Relaxed structures from a DFT study of an extra Cl atom in amorphous Ti35Si22N43

They can include metastable forms, forms that only their symmetry keeps from distorting, and reference structures, such as a clean host or a free molecule. Many lattices were held, and may come from another functional. Learned potentials proposed many of the starting structures, and made any amorphous part.

A cell of the glass after its guest was taken out (50 N, 26 Si and 40 Ti atoms), relaxed in r2SCAN:
116
Lattice="11.4651 0.0231 -0.1139 0.0274 11.0748 -0.0716 -0.1102 -0.068 10.8842" pbc="T T T"
N 7.233 5.015 0.018
Ti 4.017 6.808 -0.049
N 1.69 0.336 0.09
N 4.089 3.121 0.123
Si 7.413 2.07 0.175
Si 6.601 6.666 0.177
N 7.129 9.828 0.211
Ti 10.73 8.076 0.433
N 4.641 0.163 0.601
Ti 2.696 4.367 0.768
Ti 2.948 1.57 0.887
Ti 5.622 4.213 0.903
Si 6.347 0.105 1.011
N 3.666 8.483 1
Si 9.527 2.208 1.147
Ti 0.373 10.457 1.062
Ti 8.151 8.423 1.238
Ti 8.758 5.188 1.297
N 9.723 9.971 1.437
N 1.468 2.884 1.503
N 4.029 5.698 1.738
N 9.521 6.962 1.789
Ti 0.027 4.235 1.9
Ti 2.135 7.574 2.03
N 0.472 8.585 2.124
Ti 5.325 7.402 2.222
Ti 3.668 10.154 2.158
N 6.383 0.135 2.767
N 3.141 1.07 2.78
N 9.096 1.401 2.756
N 5.396 3.541 2.946
N 0.74 5.931 2.88
Si 9.972 10.984 2.855
N 7.369 8.407 3.025
N 0.203 0.159 3.13
N 8.148 4.691 3.065
Ti 1.258 1.857 3.214
Si 4.467 4.984 3.256
Ti 10.845 7.329 3.253
Ti 4.915 1.625 3.414
N 4.792 9.08 3.432
Ti 9.338 3.188 3.518
Si 6.389 9.674 3.518
N 11.275 3.435 3.654
Ti 7.889 6.532 3.718
Ti 1.204 9.589 3.742
N 5.634 6.14 3.917
N 2.543 7.351 4.028
N 3.07 4.599 4.12
Si 1.844 5.781 4.209
N 9.288 10.471 4.335
Ti 7.717 0.803 4.358
Ti 6.745 4.039 4.439
Si 3.596 8.51 4.603
N 2.851 10.06 4.831
N 7.988 2.644 4.895
N 9.437 6.889 4.922
N 0.072 8.716 5.142
N 6.764 10.046 5.162
N 4.289 1.486 5.258
Ti 8.457 8.904 5.279
N 1.579 2.336 5.375
Si 0.344 3.571 5.385
Ti 4.837 10.575 5.424
Si 5.839 6.874 5.542
Ti 3.45 3.251 5.616
N 0.955 5.28 5.688
N 5.446 3.733 5.903
N 4.627 8.133 5.9
Ti 2.513 0.68 6.052
Ti 11.092 7.091 6.094
Si 9.458 0.037 6.188
Si 11.372 9.816 6.427
N 10.639 3.242 6.458
Ti 8.286 6.289 6.591
Ti 8.702 2.564 6.735
Ti 5.57 1.92 6.832
Si 5.083 5.108 6.829
N 1.164 10.859 7.017
N 3.392 4.796 7.129
Ti 7.087 10.316 7.131
Si 1.876 5.534 7.234
Ti 11.369 1.491 7.328
N 8.214 4.46 7.308
N 8.156 8.443 7.428
N 1.908 7.202 7.465
N 9.964 6.492 7.712
Ti 3.896 8.25 7.768
N 11.17 8.707 7.768
Si 4.588 10.957 7.936
Ti 10.167 4.545 7.968
Si 3.26 2.02 8.148
Si 9.601 8.086 8.35
N 0.826 4.764 8.415
N 5.745 4.955 8.41
N 5.533 9.591 8.624
Si 7.327 1.29 8.703
Si 1.16 8.063 8.757
Si 5.487 6.637 8.9
Ti 2.022 10.991 8.905
Si 1.357 3.104 8.964
Si 9.574 2.025 9.164
Ti 7.375 3.938 9.162
N 2.514 9.061 9.163
Si 10.795 11.019 9.181
Ti 4.032 4.216 9.257
Ti 7.052 8.558 9.367
Ti 4.991 1.623 10.023
N 9.129 8.462 9.986
Si 0.858 5.509 10.09
N 2.637 5.48 10.082
N 0.484 7.22 10.117
Ti 4.202 9.58 10.204
Si 10.171 4.126 10.418
Ti 8.887 10.71 10.609
Ti 0.199 1.952 10.846

A cell of the glass after its guest was taken out (50 N, 26 Si and 40 Ti atoms), relaxed in r2SCAN:
116
Lattice="11.4651 0.0231 -0.1139 0.0274 11.0748 -0.0716 -0.1102 -0.068 10.8842" pbc="T T T"
N 1.629 0.375 0.005
Ti 3.989 6.817 -0.042
N 4.025 3.1 0.115
N 7.216 4.946 0.072
N 6.915 9.746 0.147
Si 7.356 2.064 0.183
Si 6.577 6.601 0.169
Ti 1.723 9.521 0.447
Ti 10.662 8.349 0.491
N 4.651 0.222 0.679
Ti 2.64 4.332 0.744
Ti 2.913 1.513 0.891
Ti 5.562 4.2 0.914
Si 6.361 0.094 1.041
N 3.609 8.505 1.032
Si 9.468 2.287 1.081
Ti 8.091 8.409 1.146
N 9.651 9.991 1.222
Ti 8.769 5.267 1.325
N 1.423 2.83 1.524
N 9.585 7.065 1.685
N 3.941 5.699 1.765
Ti 0.03 4.214 1.952
Ti 2.168 7.318 2.087
N 0.589 8.573 2.07
Ti 5.269 7.416 2.232
Ti 3.759 10.224 2.245
N 9.142 1.419 2.649
Si 10.036 10.982 2.615
N 6.411 0.084 2.805
N 3.145 1.088 2.818
N 7.217 8.289 2.842
N 5.401 3.556 2.947
N 0.745 5.898 2.916
N 8.18 4.756 3.115
N 0.219 0.205 3.188
Ti 10.874 7.375 3.21
Ti 1.284 1.825 3.269
Si 4.441 4.975 3.269
Ti 4.936 1.631 3.381
Ti 9.325 3.175 3.489
N 4.823 9.046 3.519
Si 6.457 9.592 3.557
N 11.258 3.418 3.677
Ti 1.175 9.675 3.674
Ti 7.812 6.572 3.787
N 5.598 6.13 3.932
N 9.228 10.356 3.981
N 3.056 4.573 4.147
N 2.52 7.335 4.089
Ti 7.849 0.671 4.303
Si 1.836 5.758 4.26
Ti 6.764 4.039 4.442
Si 3.582 8.497 4.643
N 2.843 10.056 4.803
N 8.014 2.58 4.876
N 9.419 6.987 4.906
N 11.42 8.797 4.965
N 4.336 1.446 5.237
N 6.906 10.026 5.154
N 1.576 2.346 5.434
Si 0.34 3.578 5.399
Ti 8.922 9.09 5.362
Ti 4.875 10.549 5.385
Ti 3.466 3.204 5.605
Si 5.798 6.851 5.577
N 0.936 5.284 5.719
N 5.459 3.706 5.908
N 4.6 8.123 5.959
Ti 2.551 0.646 6.076
Ti 11.105 7.124 6.097
Si 11.245 9.845 6.396
N 10.619 3.258 6.458
Ti 8.273 6.378 6.552
Ti 8.646 2.673 6.715
Si 5.055 5.076 6.822
Ti 5.567 1.894 6.876
N 1.036 10.927 6.885
N 3.367 4.788 7.132
Ti 7.011 10.273 7.154
Si 9.339 0.124 7.327
N 8.215 4.497 7.319
Si 1.866 5.555 7.255
N 8.138 8.416 7.381
Ti -0.058 1.574 7.455
N 1.905 7.234 7.49
N 9.972 6.506 7.708
N 11.168 8.714 7.746
Ti 3.895 8.295 7.821
Si 4.516 10.965 7.936
Ti 10.15 4.584 7.991
Si 3.233 2.039 8.157
Si 9.583 8.089 8.322
N 0.803 4.818 8.443
N 5.71 4.934 8.408
N 5.506 9.567 8.522
Si 7.314 1.334 8.698
Si 1.137 8.11 8.756
Ti 1.992 11.015 8.838
Si 5.446 6.605 8.919
Si 1.32 3.166 9.023
Si 9.551 2.111 9.206
Ti 7.325 3.956 9.168
Si 10.914 10.986 9.21
Ti 3.98 4.242 9.261
Ti 7.006 8.507 9.319
N 2.472 9.092 9.341
N 9.061 8.498 9.925
Ti 4.953 1.632 10.015
N 2.582 5.513 10.105
Si 0.816 5.61 10.111
N 0.478 7.349 10.175
Ti 4.379 9.6 10.274
Ti 8.769 10.677 10.366
Si 10.227 4.221 10.454
Ti 0.145 1.903 10.849

A cell of the glass after its guest was taken out (50 N, 26 Si and 40 Ti atoms), relaxed in r2SCAN:
116
Lattice="11.4651 0.0231 -0.1139 0.0274 11.0748 -0.0716 -0.1102 -0.068 10.8842" pbc="T T T"
N 7.222 4.992 0.018
N 1.817 0.193 0.142
N 4.094 3.129 0.097
Si 6.588 6.64 0.133
Si 7.412 2.09 0.167
N 7.071 9.817 0.19
Ti 10.708 8.158 0.439
N 4.678 0.191 0.65
Ti 2.675 4.36 0.746
Ti 2.959 1.57 0.865
Ti 5.608 4.203 0.888
N 3.682 8.482 0.982
Si 6.382 0.111 1.057
Si 9.544 2.209 1.11
Ti 8.138 8.423 1.166
Ti 0.498 10.366 1.17
Ti 8.749 5.137 1.306
N 9.731 9.975 1.319
N 1.455 2.824 1.462
N 9.493 6.93 1.605
N 4.04 5.69 1.692
Ti 0.024 4.114 1.876
Ti 2.025 7.592 1.921
Ti 3.582 10.163 2.095
Ti 5.263 7.429 2.183
N 0.305 8.477 2.293
N 9.142 1.408 2.71
N 0.855 5.799 2.707
Si 9.965 10.961 2.74
N 6.442 0.118 2.817
N 3.145 1.067 2.767
N 7.159 8.295 2.813
N 5.396 3.522 2.916
N 8.142 4.71 3.103
Ti 10.77 7.015 3.068
N 0.2 0.066 3.179
Ti 1.276 1.775 3.204
Si 4.482 4.98 3.216
Ti 4.94 1.597 3.358
N 4.742 9.157 3.432
Ti 9.328 3.157 3.512
Si 6.42 9.615 3.535
N 11.265 3.369 3.633
Ti 7.795 6.558 3.747
N 5.614 6.135 3.893
Ti 1.042 9.457 3.922
N 2.421 7.398 3.99
N 3.106 4.62 4.104
Si 1.852 5.763 4.129
N 9.158 10.326 4.06
Ti 7.794 0.664 4.418
Ti 6.746 3.983 4.414
Si 3.547 8.506 4.572
N 9.454 6.97 4.815
N 8.024 2.584 4.918
N 2.749 10.01 4.891
N 4.323 1.442 5.196
N 6.844 9.985 5.154
N 1.624 2.324 5.317
Si 0.369 3.538 5.348
N 11.307 8.946 5.348
Ti 4.844 10.502 5.412
Si 5.809 6.845 5.537
Ti 9.016 9.081 5.451
Ti 3.459 3.224 5.555
N 0.961 5.249 5.609
N 5.439 3.719 5.874
N 4.59 8.114 5.859
Ti 11.186 7.091 5.98
Ti 2.559 0.643 6.071
N 10.678 3.259 6.457
Ti 8.347 6.429 6.517
Ti 8.717 2.728 6.719
Si 11.272 9.994 6.691
Ti 5.58 1.892 6.775
Si 5.052 5.09 6.792
N 3.362 4.825 7.108
Ti 7.016 10.288 7.139
N 1.12 11.024 7.069
Si 9.296 0.189 7.234
Si 1.827 5.538 7.193
N 8.297 4.563 7.322
Ti 11.376 1.583 7.442
N 1.599 7.206 7.395
N 8.196 8.46 7.412
N 10.114 6.64 7.669
Ti 4.038 8.393 7.768
Ti 10.223 4.696 7.944
Si 4.564 10.988 7.912
Si 3.309 2.035 8.141
N 11.193 9.091 8.239
N 0.845 4.721 8.4
N 5.747 4.94 8.363
Si 9.621 8.142 8.394
N 5.582 9.651 8.608
Si 7.307 1.372 8.656
Si 1.184 8.057 8.834
Si 5.513 6.616 8.868
Ti 2.102 10.979 8.935
Si 1.417 3.091 9.023
Ti 7.418 4.001 9.144
N 2.603 8.988 9.139
Si 9.531 2.098 9.242
Ti 4.018 4.245 9.234
Si 10.796 10.831 9.159
Ti 7.032 8.529 9.364
Ti 5.014 1.618 10.027
N 9.065 8.462 9.995
Si 0.861 5.488 10.069
N 2.636 5.488 10.058
N 0.527 7.207 10.21
Ti 4.281 9.626 10.222
Si 10.184 4.151 10.385
Ti 8.827 10.741 10.551
Ti 0.199 1.815 10.788
Ti 3.903 6.771 10.79

A cell of the glass with one added Cl atom (1 Cl, 50 N, 26 Si and 40 Ti atoms), relaxed in r2SCAN:
117
Lattice="11.0478 -0.1079 -0.0498 -0.1122 11.6351 0.0535 -0.0484 0.055 11.3222" pbc="T T T"
Ti 3.496 8.13 0.048
N 3.332 6.12 0.056
N 8.693 0.811 0.238
N 3.949 10.108 0.261
N 8.05 7.49 0.416
Ti 5.94 3.216 0.495
Si 6.585 8.501 0.519
N 4.1 3.611 0.605
Si 10.754 4.821 0.832
N 5.254 1.264 1.055
Ti 3.354 1.913 1.074
N 9.014 4.892 1.088
Si 0.43 7.252 1.153
Si 3.641 5.08 1.365
Ti 9.857 8.992 1.49
Ti 9.536 0.679 1.916
Si 1.236 3.374 1.862
N 2.1 10.982 2.008
N 3.378 8.166 2.085
N 6.081 8.494 2.133
Ti 3.876 10.131 2.239
N 4.931 5.777 2.313
Ti 9.152 6.587 2.348
N 6.636 3.406 2.37
N 10.414 10.637 2.368
N 2.357 4.691 2.476
Si 4.826 7.456 2.666
Ti 5.437 1.745 2.911
N 9.812 2.296 2.937
Ti 1.591 8.59 2.915
N 8.139 0.029 2.97
N 3.525 1.934 3.144
Ti 8.663 3.942 3.075
Si 0.81 11.457 3.082
Si 6.158 4.893 3.168
N 8.915 8.393 3.179
Ti 0.733 5.657 3.405
N 5.022 11.258 3.373
Si 0.395 2.029 3.752
Si 6.636 11.356 3.922
N 9.675 5.646 4.012
Ti 7.027 8.147 3.962
Ti 9.074 10.199 3.989
Ti 2.647 3.487 4.159
N 1.504 7.189 4.333
N 2.991 9.759 4.338
N 5.066 7.725 4.352
Ti 3.436 0.395 4.458
Ti 8.774 1.583 4.547
N 6.693 1.287 4.597
N 6.998 9.946 4.808
Ti 9.57 7.579 5.015
Si 1.425 10.263 5.036
N 8.581 3.473 5.101
N 1.017 4.327 5.065
Ti 7.706 5.38 5.096
Ti 4.857 9.653 5.124
Si 5.006 4.461 5.247
Ti 3.26 7.495 5.205
Ti 10.404 4.82 5.803
N 7.688 7.322 5.818
N 9.621 9.581 5.823
N 3.962 5.757 5.863
Si 5.747 1.214 6.017
Si 0.849 7.496 6.044
N 4.66 11.406 6.09
Si 3.801 2.438 6.291
Ti 1.005 2.757 6.312
Si 9.571 11.424 6.289
Ti 5.667 7.045 6.395
Ti 7.801 9.176 6.589
N 4.131 8.598 6.71
Si 1.036 0.03 6.873
Ti 8.516 2.969 7.062
N 6.978 1.337 7.246
N 10.497 3.436 7.197
Si 6.502 4.55 7.151
Ti 3.667 4.74 7.567
Ti 10.559 9.117 7.569
Ti 4.436 10.435 7.722
Ti 8.193 6.542 7.791
Si 7.569 11.481 7.808
Ti 2.601 7.879 7.875
N 6.45 10.128 7.894
Si 0.121 6.777 8.157
N 6.191 7.027 8.338
Ti 5.576 2.288 8.428
N 8.613 8.553 8.431
N 5.335 4.357 8.548
Si 1.966 10.251 8.557
N 3.24 6.227 8.736
Ti 2.87 0.965 8.842
Cl 1.948 3.295 8.788
N 4.733 0.437 8.912
Ti 10.218 4.405 9.019
Ti 6.694 8.71 9.177
N 8.28 0.168 9.286
N 8.931 2.978 9.302
Ti 7.313 4.194 9.427
N 8.735 5.796 9.7
Ti 5.024 6.18 9.779
Ti 9.544 7.84 10.046
Si 10.864 10.267 10.01
Si 8.193 1.681 10.101
Si 1.174 8.481 10.148
N 6.578 2.351 10.187
Ti 1.752 6.04 10.183
N 0.275 4.759 10.622
N 5.372 7.881 10.72
N 2.904 0.941 10.789
Si 8.182 10.94 10.826
Ti 4.946 0.075 10.853
N 6.448 5.099 11.032
N 9.445 9.791 10.975
N 6.72 10.101 11.043
Si 7.968 5.862 11.29
Ti 2.049 10.852 11.322

A cell of the glass after its guest was taken out (50 N, 26 Si and 40 Ti atoms), relaxed in r2SCAN:
116
Lattice="11.0478 -0.1079 -0.0498 -0.1122 11.6351 0.0535 -0.0484 0.055 11.3222" pbc="T T T"
N 3.355 6.111 0.048
Ti 3.51 8.129 0.06
N 8.687 0.801 0.216
N 3.954 10.118 0.271
N 8.067 7.464 0.421
Ti 5.952 3.183 0.518
Si 6.607 8.486 0.512
N 4.114 3.611 0.64
Si 10.841 4.789 0.745
N 5.23 1.272 1.117
Ti 3.346 1.914 1.087
N 9.098 4.88 1.053
Si 0.453 7.206 1.129
Si 3.668 5.092 1.382
Ti 9.9 9.007 1.493
Ti 9.466 0.693 1.918
Si 1.3 3.402 1.912
N 2.063 10.965 1.996
N 3.393 8.175 2.089
N 6.104 8.504 2.126
N 4.975 5.797 2.301
Ti 9.164 6.591 2.327
Ti 3.854 10.162 2.256
N 6.684 3.422 2.36
N 10.365 10.691 2.379
N 2.409 4.716 2.535
Si 4.848 7.474 2.661
Ti 1.587 8.601 2.877
N 8.082 0.073 3
Ti 5.392 1.817 2.989
N 9.8 2.278 2.954
Ti 8.71 3.951 3.063
Si 6.248 4.942 3.114
Si 0.792 11.467 3.076
N 3.481 1.986 3.221
N 8.937 8.405 3.161
Ti 0.743 5.673 3.425
N 4.973 11.297 3.408
Si 0.408 2.066 3.703
N 9.703 5.654 4.018
Ti 7.035 8.157 3.952
Ti 9.03 10.214 3.988
Si 6.585 11.39 3.959
Ti 2.739 3.606 4.288
N 1.438 7.244 4.327
N 5.079 7.75 4.346
N 2.961 9.761 4.338
Ti 3.386 0.436 4.539
N 6.633 1.32 4.649
Ti 8.727 1.606 4.562
N 6.977 9.955 4.803
Ti 9.595 7.6 4.988
Si 1.4 10.28 5.036
N 8.565 3.487 5.107
N 1.029 4.34 5.094
Ti 7.782 5.414 5.065
Ti 4.821 9.665 5.116
Si 5.114 4.447 5.175
Ti 3.235 7.487 5.157
N 3.905 5.678 5.598
N 7.692 7.338 5.807
N 9.616 9.598 5.809
Ti 10.479 4.886 5.875
Si 5.648 1.245 6.061
Si 0.85 7.487 6.074
N 4.644 11.386 6.112
Ti 0.889 2.653 6.239
Si 9.562 11.443 6.287
Ti 5.638 6.985 6.354
Si 3.567 2.387 6.565
Ti 7.811 9.172 6.59
N 4.132 8.558 6.692
Si 0.925 11.653 6.957
Ti 8.511 2.984 7.064
Si 6.45 4.567 7.13
N 10.554 3.428 7.237
N 6.928 1.354 7.264
Ti 3.799 4.821 7.423
Ti 10.572 9.127 7.543
Ti 4.44 10.397 7.731
Ti 8.173 6.543 7.777
Si 7.542 11.495 7.791
Ti 2.618 7.842 7.873
N 6.453 10.117 7.875
Si 0.131 6.779 8.188
N 6.189 7.024 8.32
N 8.618 8.537 8.417
Ti 5.531 2.28 8.466
N 5.356 4.34 8.581
Si 1.979 10.207 8.561
N 3.224 6.146 8.707
Ti 2.855 0.91 8.845
N 4.717 0.394 8.942
Ti 10.22 4.389 9.001
Ti 6.676 8.694 9.167
N 8.275 0.155 9.267
N 8.904 2.967 9.268
Ti 7.293 4.187 9.427
N 8.745 5.785 9.683
Ti 5.016 6.149 9.781
Ti 9.542 7.83 10.024
Si 10.879 10.249 9.996
Si 8.184 1.668 10.079
N 6.569 2.325 10.202
Ti 1.768 6.002 10.163
Si 1.193 8.462 10.161
N 0.388 4.606 10.529
N 5.386 7.868 10.713
N 2.864 0.979 10.793
Si 8.192 10.925 10.806
Ti 4.962 0.08 10.878
N 6.479 5.074 11.045
N 9.46 9.784 10.967
N 6.734 10.088 11.039
Si 8.003 5.839 11.282
Ti 2.049 10.854 11.318

A cell of the glass after its guest was taken out (50 N, 26 Si and 40 Ti atoms), relaxed in r2SCAN:
116
Lattice="11.0478 -0.1079 -0.0498 -0.1122 11.6351 0.0535 -0.0484 0.055 11.3222" pbc="T T T"
N 8.773 0.763 0.225
N 3.97 10.154 0.242
N 8.093 7.463 0.42
Ti 5.959 3.214 0.528
Si 6.624 8.457 0.506
N 4.109 3.597 0.637
Si 10.833 4.781 0.762
Ti 3.303 1.89 1.018
N 5.199 1.223 1.051
N 9.093 4.864 1.084
Si 0.444 7.195 1.121
Si 3.669 5.095 1.358
Ti 9.892 8.976 1.496
Ti 9.533 0.685 1.938
Si 1.3 3.407 1.889
N 2.092 11.009 1.963
N 3.404 8.187 2.052
N 6.117 8.475 2.117
Ti 3.876 10.188 2.249
N 4.944 5.787 2.332
N 6.62 3.395 2.406
Ti 9.172 6.565 2.36
N 10.411 10.652 2.374
N 2.394 4.732 2.503
Si 4.843 7.473 2.66
Ti 1.616 8.615 2.824
Ti 5.382 1.742 2.937
N 9.792 2.312 2.942
N 8.138 0.063 3.014
Ti 8.646 3.943 3.081
Si 0.817 11.489 3.057
N 3.501 1.967 3.188
Si 6.128 4.875 3.224
N 8.949 8.386 3.187
Ti 0.757 5.724 3.393
N 5.026 11.294 3.412
Si 0.39 2.078 3.701
N 9.712 5.638 4.04
Ti 7.037 8.164 3.963
Ti 9.083 10.204 4.003
Si 6.638 11.401 3.974
Ti 2.697 3.552 4.215
N 1.434 7.304 4.293
N 5.079 7.793 4.341
N 3.011 9.816 4.315
Ti 3.411 0.44 4.546
N 6.66 1.33 4.65
Ti 8.765 1.603 4.572
N 7.013 9.962 4.819
Ti 9.587 7.579 5.018
Si 1.431 10.298 5.006
N 8.549 3.476 5.122
Ti 7.728 5.363 5.114
Ti 4.879 9.719 5.135
N 1.148 4.439 5.245
Ti 3.233 7.662 5.16
Si 4.943 4.476 5.353
N 3.843 5.82 5.607
N 7.672 7.311 5.804
N 9.633 9.568 5.832
Ti 10.442 4.863 5.872
Si 5.671 1.299 6.06
Si 0.894 7.504 6.053
N 4.619 11.463 6.142
Ti 0.897 2.629 6.25
Ti 5.619 6.989 6.344
Si 9.589 11.426 6.303
Si 3.67 2.605 6.55
Ti 7.817 9.154 6.605
N 4.157 8.638 6.715
Ti 2.417 5.323 6.887
Si 0.972 11.646 6.93
Ti 8.497 2.952 7.089
N 10.536 3.349 7.204
Si 6.433 4.526 7.229
N 6.931 1.339 7.285
Ti 10.564 9.053 7.566
Ti 8.248 6.492 7.742
Ti 4.456 10.441 7.765
Si 7.545 11.473 7.803
Ti 2.671 7.914 7.908
N 6.454 10.098 7.888
Si 0.153 6.68 8.09
N 6.146 6.949 8.268
N 8.619 8.48 8.43
Ti 5.612 2.316 8.537
N 3.172 5.997 8.604
Si 1.979 10.255 8.581
N 5.449 4.311 8.678
Ti 2.891 0.963 8.861
Ti 10.269 4.363 8.991
N 4.734 0.423 9.075
Ti 6.647 8.585 9.12
N 8.277 0.137 9.282
N 8.982 2.932 9.283
Ti 7.386 4.17 9.493
N 8.783 5.762 9.712
Ti 4.916 6.019 9.686
Ti 9.583 7.768 10.043
Si 10.892 10.17 10.003
Si 8.254 1.649 10.105
Ti 1.8 5.973 10.104
Si 1.238 8.431 10.185
N 6.658 2.328 10.267
N 0.401 4.624 10.548
N 5.429 7.849 10.677
N 2.575 1.091 10.75
Si 8.232 10.903 10.814
N 9.462 9.734 10.963
Ti 5.117 11.559 10.963
N 6.503 5.052 11.086
N 6.742 10.118 11.099
Si 8.012 5.833 11.31
N 3.352 6.16 11.317
Ti 3.556 8.194 11.312
Ti 2.048 10.899 11.288

A cell of the glass after its guest was taken out (50 N, 26 Si and 40 Ti atoms), relaxed in r2SCAN:
116
Lattice="11.0478 -0.1079 -0.0498 -0.1122 11.6351 0.0535 -0.0484 0.055 11.3222" pbc="T T T"
Si 8.08 5.795 0.002
N 3.386 6.129 0.014
N 8.796 0.761 0.201
N 3.966 10.184 0.249
Ti 5.966 3.229 0.52
N 8.162 7.477 0.465
Si 6.682 8.458 0.515
N 4.11 3.617 0.613
Si 10.834 4.774 0.766
N 5.197 1.229 1.044
Ti 3.303 1.92 1.021
N 9.1 4.863 1.093
Si 0.436 7.174 1.165
Si 3.663 5.099 1.366
Ti 9.836 8.918 1.439
Ti 9.54 0.659 1.92
Si 1.282 3.398 1.883
N 3.437 8.192 2.037
N 2.058 10.914 2.014
N 6.16 8.454 2.125
N 4.94 5.783 2.344
Ti 3.883 10.181 2.251
N 10.377 10.602 2.338
N 6.611 3.39 2.404
Ti 9.191 6.53 2.408
N 2.393 4.712 2.506
Si 4.866 7.472 2.654
Ti 1.661 8.619 2.793
Ti 5.381 1.719 2.926
N 9.796 2.293 2.933
N 8.149 0.047 3.004
Ti 8.618 3.904 3.069
Si 0.771 11.393 3.095
N 3.492 1.926 3.16
Si 6.11 4.856 3.241
N 9.003 8.344 3.219
Ti 0.771 5.713 3.429
N 5.04 11.278 3.4
Si 0.386 2.026 3.699
Ti 7.059 8.156 3.974
Ti 9.074 10.177 3.988
Si 6.649 11.389 3.965
N 9.733 5.608 4.09
Ti 2.661 3.481 4.18
N 1.44 7.334 4.276
N 5.087 7.805 4.336
N 3.011 9.794 4.343
Ti 3.402 0.427 4.549
N 6.67 1.321 4.623
Ti 8.77 1.589 4.563
N 7.043 9.957 4.816
Ti 9.616 7.57 5.049
N 8.472 3.432 5.091
Ti 7.768 5.328 5.109
Si 1.449 10.246 5.091
N 1.161 4.398 5.237
Ti 3.249 7.702 5.16
Ti 4.914 9.727 5.155
Si 4.898 4.456 5.358
N 3.868 5.853 5.628
N 7.701 7.297 5.822
N 9.643 9.576 5.845
Si 5.676 1.326 6.029
Ti 10.527 4.971 5.953
Si 0.951 7.352 6.063
N 4.631 11.489 6.109
Ti 0.848 2.631 6.242
Ti 5.632 6.981 6.281
Si 9.587 11.425 6.327
Si 3.642 2.596 6.547
N 4.172 8.67 6.706
Ti 7.812 9.14 6.652
Si 1.207 0.116 6.907
Ti 2.45 5.309 6.854
Ti 8.497 2.99 7.072
N 10.536 3.416 7.215
Si 6.404 4.537 7.239
N 6.929 1.366 7.257
Ti -0.013 9.353 7.271
Ti 8.144 6.445 7.758
N 6.425 10.141 7.825
Ti 4.481 10.53 7.777
Si 7.535 11.495 7.775
Ti 2.817 7.938 7.993
Si 0.077 6.854 8.169
N 5.963 6.907 8.224
Ti 5.61 2.315 8.539
N 8.325 8.378 8.521
N 3.09 5.943 8.627
Si 2.059 10.293 8.615
N 5.414 4.29 8.687
Ti 2.883 1.028 8.928
Ti 10.236 4.418 8.99
N 4.729 0.454 9.117
Ti 6.365 8.551 9.07
N 8.251 0.152 9.262
N 8.975 2.958 9.278
Ti 7.37 4.186 9.492
N 8.753 5.776 9.713
Ti 4.852 5.98 9.706
Ti 9.513 7.839 9.914
Si 10.904 10.151 9.886
Si 8.258 1.662 10.094
Ti 1.776 5.993 10.12
N 6.659 2.332 10.269
Si 1.263 8.458 10.258
N 0.383 4.646 10.541
N 5.48 7.822 10.721
N 2.502 1.104 10.801
Si 8.242 10.905 10.779
N 9.478 9.738 10.886
Ti 5.152 11.549 10.985
N 6.521 5.06 11.108
N 6.757 10.135 11.134
Ti 3.6 8.208 11.271
Ti 2.023 10.893 11.318

A cell of the glass after its guest was taken out (50 N, 26 Si and 40 Ti atoms), relaxed in r2SCAN:
116
Lattice="11.0478 -0.1079 -0.0498 -0.1122 11.6351 0.0535 -0.0484 0.055 11.3222" pbc="T T T"
N 3.318 6.193 0.11
N 8.768 0.798 0.193
N 3.929 10.222 0.253
N 8.171 7.5 0.417
Ti 5.966 3.224 0.503
N 4.11 3.691 0.548
Si 6.675 8.483 0.455
Si 10.835 4.759 0.799
N 5.183 1.298 1.035
Ti 3.311 1.981 0.989
N 9.095 4.88 1.09
Si 0.42 7.157 1.24
Si 3.651 5.114 1.409
Ti 9.839 8.927 1.406
Ti 9.517 0.649 1.907
Si 1.31 3.392 1.961
N 2.026 10.937 2.012
N 3.449 8.226 2.055
N 6.191 8.418 2.085
N 6.677 3.415 2.337
N 4.968 5.79 2.329
Ti 3.837 10.218 2.26
N 10.363 10.607 2.328
Ti 9.191 6.547 2.395
N 2.414 4.716 2.56
Si 4.883 7.485 2.635
Ti 1.657 8.622 2.844
Ti 5.384 1.796 2.948
N 8.142 0.03 3.004
N 9.827 2.236 2.952
Ti 8.721 3.889 3.044
Si 6.27 4.938 3.109
Si 0.751 11.391 3.107
N 3.507 2.043 3.177
N 9.028 8.356 3.208
N 5.024 11.33 3.355
Ti 0.784 5.688 3.486
Si 0.437 2.026 3.728
Ti 7.077 8.168 3.931
Si 6.626 11.393 3.947
Ti 9.066 10.177 3.99
N 9.752 5.623 4.069
Ti 2.805 3.657 4.312
N 1.498 7.283 4.332
N 5.118 7.783 4.324
N 3 9.812 4.296
Ti 3.391 0.491 4.541
N 6.683 1.334 4.606
Ti 8.775 1.567 4.559
N 7.006 9.953 4.804
N 8.555 3.422 5.068
N 1.097 4.354 5.124
Ti 7.833 5.318 5.056
Ti 9.626 7.586 5.062
Ti 4.859 9.715 5.096
Si 1.458 10.263 5.089
Si 5.177 4.454 5.221
Ti 3.292 7.513 5.151
N 3.941 5.686 5.518
N 7.739 7.288 5.761
Ti 10.56 4.943 5.942
N 9.596 9.558 5.882
Si 5.678 1.315 6.004
N 4.669 11.469 6.046
Si 0.966 7.402 6.11
Ti 0.954 2.676 6.237
Ti 5.681 6.965 6.257
Si 9.54 11.381 6.356
Si 3.661 2.506 6.575
N 4.145 8.728 6.602
Ti 7.715 9.099 6.688
Si 1.234 0.114 6.922
Ti 8.526 3.041 7.06
N 6.912 1.383 7.247
N 10.603 3.426 7.229
Si 6.513 4.663 7.214
Ti -0.013 9.39 7.254
Ti 3.907 5.041 7.49
Ti 8.34 6.393 7.674
Ti 4.464 10.546 7.727
N 6.382 10.136 7.846
Si 7.487 11.491 7.781
Ti 2.998 7.802 7.989
Si 0.003 6.854 8.134
N 4.932 6.85 8.185
Ti 5.58 2.299 8.512
N 8.075 8.206 8.548
Si 2.094 10.227 8.64
N 5.374 4.322 8.666
N 2.756 5.767 8.781
Ti 6.056 8.351 8.835
Ti 2.872 1.012 8.92
Ti 10.244 4.368 8.987
N 4.732 0.46 9.102
N 8.941 2.956 9.236
N 8.188 0.163 9.268
Ti 7.352 4.227 9.453
N 8.775 5.754 9.696
Ti 9.413 7.881 9.872
Si 10.844 10.197 9.852
Ti 4.777 5.932 9.993
Si 8.228 1.678 10.078
N 6.638 2.375 10.238
Ti 1.644 6.029 10.265
Si 1.217 8.524 10.323
N 0.338 4.594 10.58
N 5.458 7.814 10.681
N 2.498 1.141 10.8
Si 8.182 10.933 10.794
N 9.415 9.76 10.858
Ti 5.127 11.572 10.996
N 6.512 5.11 11.086
N 6.708 10.207 11.228
Si 8.046 5.866 11.299
Ti 3.545 8.265 11.29
Ti 1.989 10.933 11.314
